Relaxed structures from a DFT study of gaseous AsH2(NH2); name: aminoarsine

They can include metastable forms and fragments. An ion may have rearranged or come apart. Learned potentials proposed many of the starting structures.

The neutral form of AsH2(NH2) (1 As, 4 H and 1 N atoms, singlet), relaxed in ωB97X-D3(BJ):
6
pbc="F F F"
As 0.369 -0.072 -0.988
H 1.089 -1.282 -0.39
H 1.488 0.864 -0.569
N -0.781 0.374 0.391
H -0.463 0.126 1.317
H -1.703 -0.011 0.239

The cation of AsH2(NH2) (1 As, 4 H and 1 N atoms, charge +1, doublet), relaxed in ωB97X-D3(BJ):
6
pbc="F F F"
As 0.374 -0.027 -0.886
H 0.456 -1.524 -0.987
H 1.735 0.485 -0.505
N -0.576 0.226 0.589
H -0.546 1.122 1.064
H -1.444 -0.282 0.726
